Relaxed surfaces of Pb3Hf8B4Bi2Tl3 (P-6m2)

Miller indices refer to the conventional cell with roughly a = 3.5 Å, c = 42.0 Å. A slab's termination, or an adsorbate's site, needn't be the most stable one. Unless it was free, the lattice is the bulk crystal's, which may come from another functional.

A (0001) slab (4 B, 2 Bi, 8 Hf, 3 Pb and 3 Tl atoms), relaxed in r2SCAN+rVV10 with the first 15 atoms held:
20
Lattice="3.4445 0 0 -1.7223 2.9831 0 0 0 53.6612" pbc="T T F"
Tl 0 0 13.226
Bi 0 0 16.632
Hf 0 1.989 19.092
B 1.722 0.994 20.349
Hf 0 0 21.58
Pb 0 1.989 24.03
Hf 0 0 26.473
B 1.722 0.994 27.712
Hf 0 1.989 28.948
Pb 0 0 31.397
Hf 0 1.989 33.846
B 1.722 0.994 35.082
Hf 0 0 36.321
Pb 0 1.989 38.764
Hf 0 0 41.214
Tl 0 0 7.566
Tl 0 1.989 10.377
B 1.722 0.994 42.435
Hf 0 1.989 43.706
Bi 0 0 46.2

A (10-10) slab (16 B, 8 Bi, 32 Hf, 12 Pb and 12 Tl atoms), relaxed in r2SCAN+rVV10 with the first 40 atoms held:
80
Lattice="3.4445 0 0 0 42.0671 0 0 0 27.9266" pbc="T T F"
Hf 0 2.449 11.477
Pb 0 7.367 11.477
Hf 0 12.305 11.477
Tl 0 21.034 11.477
Hf 0 29.762 11.477
Pb 0 34.7 11.477
Hf 0 39.618 11.477
B 1.722 3.685 12.472
B 1.722 11.048 12.472
B 1.722 31.019 12.472
B 1.722 38.382 12.472
Pb 0 0 13.466
Hf 0 4.924 13.466
Hf 0 9.817 13.466
Bi 0 14.764 13.466
Tl 0 18.17 13.466
Tl 0 23.897 13.466
Bi 0 27.303 13.466
Hf 0 32.25 13.466
Hf 0 37.143 13.466
Hf 1.722 2.449 14.46
Pb 1.722 7.367 14.46
Hf 1.722 12.305 14.46
Tl 1.722 21.034 14.46
Hf 1.722 29.762 14.46
Pb 1.722 34.7 14.46
Hf 1.722 39.618 14.46
B 0 3.685 15.455
B 0 11.048 15.455
B 0 31.019 15.455
B 0 38.382 15.455
Pb 1.722 0 16.449
Hf 1.722 4.924 16.449
Hf 1.722 9.817 16.449
Bi 1.722 14.764 16.449
Tl 1.722 18.17 16.449
Tl 1.722 23.897 16.449
Bi 1.722 27.303 16.449
Hf 1.722 32.25 16.449
Hf 1.722 37.143 16.449
Bi 0 14.552 7.418
Bi 0 27.515 7.418
Pb 0 0 7.556
Tl 0 17.9 7.719
Tl 0 24.167 7.719
Tl 1.722 21.034 8.48
Hf 1.722 2.406 8.634
Hf 1.722 39.661 8.634
Hf 1.722 12.341 8.656
Hf 1.722 29.727 8.656
B 0 3.674 9.448
B 0 38.393 9.448
B 0 11.058 9.476
B 0 31.009 9.476
Pb 1.722 0 10.515
Hf 1.722 4.912 10.537
Hf 1.722 9.822 10.533
Bi 1.722 14.827 10.503
Bi 1.722 27.24 10.503
Hf 1.722 32.245 10.533
Hf 1.722 37.155 10.537
Tl 1.722 18.217 10.602
Tl 1.722 23.851 10.602
Hf 0 2.458 17.389
Pb 0 7.371 17.415
Hf 0 12.291 17.383
Tl 0 21.034 17.441
Hf 0 29.776 17.383
Pb 0 34.696 17.415
Hf 0 39.609 17.389
B 1.722 3.694 18.477
B 1.722 11.048 18.482
B 1.722 31.019 18.482
B 1.722 38.373 18.477
Hf 0 4.963 19.291
Hf 0 9.783 19.294
Hf 0 32.284 19.294
Hf 0 37.104 19.291
Pb 1.722 7.371 20.367
Pb 1.722 34.696 20.367

A (10-11) slab (16 B, 8 Bi, 32 Hf, 12 Pb and 12 Tl atoms), relaxed in r2SCAN+rVV10 with the first 42 atoms held:
80
Lattice="3.4445 0 0 1.7223 42.1727 0 0 0 29.7006" pbc="T T F"
Pb 1.722 41.751 11.761
Hf 3.445 29.407 11.882
Hf 3.445 4.49 12.109
Pb 3.445 34.332 12.232
Hf 3.445 9.371 12.455
Hf 3.445 39.238 12.579
Bi 3.445 14.305 12.805
Hf 1.722 1.95 12.926
Tl 3.445 17.703 13.046
B 1.722 30.59 12.963
Pb 1.722 6.856 13.274
Tl 3.445 23.415 13.451
B 1.722 37.934 13.484
Hf 1.722 11.781 13.623
Bi 3.445 26.812 13.692
B 3.445 3.113 14.005
Hf 3.445 31.747 14.042
Tl 1.722 20.489 14.241
Hf 3.445 36.628 14.388
B 3.445 10.458 14.526
Pb 3.445 41.54 14.736
Hf 1.722 29.196 14.858
Hf 1.722 4.279 15.085
Pb 1.722 34.121 15.207
Hf 1.722 9.16 15.431
Hf 1.722 39.027 15.555
Bi 1.722 14.094 15.781
Hf 3.445 1.739 15.902
B 3.445 30.379 15.939
Tl 1.722 17.492 16.022
Pb 3.445 6.645 16.249
Tl 1.722 23.204 16.427
B 3.445 37.723 16.459
Hf 3.445 11.57 16.599
Bi 1.722 26.601 16.668
B 1.722 2.902 16.981
Hf 1.722 31.536 17.018
Tl 3.445 20.278 17.216
Hf 1.722 36.417 17.364
B 1.722 10.247 17.502
Pb 1.722 41.329 17.712
Hf 3.445 28.985 17.834
Bi 3.445 29.017 6.55
Tl 3.445 26.164 7.902
Pb 3.445 41.952 8.816
Hf 1.722 29.578 9.047
Bi 1.722 14.304 9.749
Hf 1.722 39.475 9.738
Tl 1.722 17.648 9.948
B 3.445 30.812 10.007
Hf 3.445 2.101 10.071
Tl 1.722 23.536 10.509
B 3.445 38.16 10.47
Bi 1.722 27.001 10.667
Hf 3.445 12.001 10.784
B 1.722 3.313 10.971
Hf 1.722 31.955 11.111
Tl 3.445 20.459 11.22
B 1.722 10.676 11.524
Hf 1.722 36.847 11.468
Hf 3.445 4.045 18.068
Pb 3.445 33.912 18.154
Hf 3.445 8.94 18.398
Hf 3.445 38.812 18.474
Hf 1.722 1.525 18.818
Tl 3.445 16.796 18.782
Bi 3.445 13.692 19.028
B 1.722 30.169 18.979
Pb 1.722 6.412 19.19
B 1.722 37.502 19.472
Hf 1.722 11.261 19.575
Hf 3.445 31.388 19.864
B 3.445 2.67 19.995
Tl 1.722 19.311 19.954
Hf 3.445 36.181 20.196
B 3.445 9.925 20.544
Hf 1.722 3.878 20.9
Pb 1.722 33.711 21.112
Hf 1.722 8.612 21.262
Pb 3.445 6.157 22.179

A (10-12) slab (16 B, 8 Bi, 32 Hf, 12 Pb and 12 Tl atoms), relaxed in r2SCAN+rVV10 with the first 52 atoms held:
80
Lattice="3.4445 0 0 0 42.4881 0 0 0 31.3844" pbc="T T F"
Bi 0 13.78 12.125
Hf 0 28.909 12.262
Hf 1.722 36.356 12.314
B 0 2.532 12.538
Tl 0 17.153 12.603
Hf 1.722 11.205 12.764
Pb 0 33.798 12.955
Pb 1.722 41.231 13.005
Tl 0 22.822 13.407
B 1.722 30.014 13.423
B 0 9.822 13.572
Hf 0 38.667 13.646
Hf 1.722 3.619 13.696
Bi 0 26.194 13.885
Tl 1.722 19.848 13.989
Hf 0 1.028 14.333
Hf 1.722 8.463 14.383
B 1.722 37.303 14.456
Hf 0 31.093 14.58
Pb 0 5.898 15.024
Bi 1.722 13.362 15.078
Hf 1.722 28.49 15.215
Hf 0 35.937 15.267
B 1.722 2.113 15.491
Tl 1.722 16.734 15.556
Hf 0 10.786 15.717
Pb 1.722 33.379 15.908
Pb 0 40.813 15.958
Tl 1.722 22.403 16.361
B 0 29.595 16.376
B 1.722 9.403 16.525
Hf 0 3.2 16.65
Hf 1.722 38.248 16.599
Bi 1.722 25.776 16.839
Tl 0 19.429 16.943
Hf 1.722 0.61 17.287
Hf 0 8.044 17.337
B 0 36.885 17.41
Hf 1.722 30.674 17.533
Pb 1.722 5.479 17.977
Bi 0 12.943 18.032
Hf 0 28.071 18.169
Hf 1.722 35.518 18.221
B 0 1.694 18.445
Tl 0 16.315 18.51
Hf 1.722 10.368 18.671
Pb 0 32.96 18.862
Pb 1.722 40.394 18.912
B 1.722 29.176 19.33
B 0 8.984 19.479
Hf 1.722 2.781 19.603
Hf 0 37.829 19.553
Bi 0 28.89 6.9
Tl 0 25.965 8.059
Hf 1.722 29.289 9.435
Pb 0 41.663 10.085
Tl 1.722 23.276 10.465
B 0 30.441 10.487
Hf 1.722 39.121 10.822
Bi 1.722 26.613 10.875
Tl 0 20.117 11.099
B 0 37.748 11.45
Hf 1.722 1.39 11.52
Hf 1.722 31.505 11.668
Tl 1.722 18.922 19.816
Hf 0 0.203 20.186
Hf 1.722 7.624 20.286
Hf 0 30.313 20.345
B 1.722 36.441 20.418
Pb 0 5.054 20.9
Hf 0 35.066 21.042
Bi 1.722 12.361 21.223
Tl 1.722 15.577 21.33
B 1.722 1.271 21.431
Hf 0 9.871 21.607
Pb 1.722 32.529 21.785
Hf 0 2.41 22.42
B 1.722 8.468 22.491
Hf 0 7.11 23.119
Pb 1.722 4.595 23.858
